Relaxed structures: NbBSe

In NbBSe, every Nb atom was replaced by V or Sb. Each began in the structure of NbBSe, and the atoms and the lattice relaxed within its symmetry.

NbBSe (R-3m), relaxed in r2SCAN+rVV10:
{"group": "R-3m", "cell": {"a": 3.248, "c": 29.828}, "sites": [["B", "6c", 0, 0, 0.3336], ["Nb", "6c", 0, 0, 0.0523], ["Se", "6c", 0, 0, 0.2211]]}

NbBSe (R-3m), relaxed in rVV10:
{"group": "R-3m", "cell": {"a": 3.268, "c": 30.065}, "sites": [["B", "6c", 0, 0, 0.3336], ["Nb", "6c", 0, 0, 0.0523], ["Se", "6c", 0, 0, 0.2201]]}

VBSe (R-3m), relaxed in rVV10:
{"group": "R-3m", "cell": {"a": 3.118, "c": 29.084}, "sites": [["B", "6c", 0, 0, 0.3339], ["Se", "6c", 0, 0, 0.2241], ["V", "6c", 0, 0, 0.0498]]}

SbBSe (R-3m), relaxed in rVV10:
{"group": "R-3m", "cell": {"a": 3.524, "c": 33.118}, "sites": [["B", "6c", 0, 0, 0.3347], ["Sb", "6c", 0, 0, 0.0652], ["Se", "6c", 0, 0, 0.2122]]}

VBSe (R-3m), held on the lattice of NbBSe, relaxed in r2SCAN+rVV10:
{"group": "R-3m", "cell": {"a": 3.248, "c": 29.829}, "sites": [["B", "6c", 0, 0, 0.3342], ["Se", "6c", 0, 0, 0.2307], ["V", "6c", 0, 0, 0.0477]]}

VBSe (R-3m), held on the lattice of NbBSe, relaxed in rVV10:
{"group": "R-3m", "cell": {"a": 3.268, "c": 30.075}, "sites": [["B", "6c", 0, 0, 0.3341], ["Se", "6c", 0, 0, 0.2298], ["V", "6c", 0, 0, 0.0476]]}
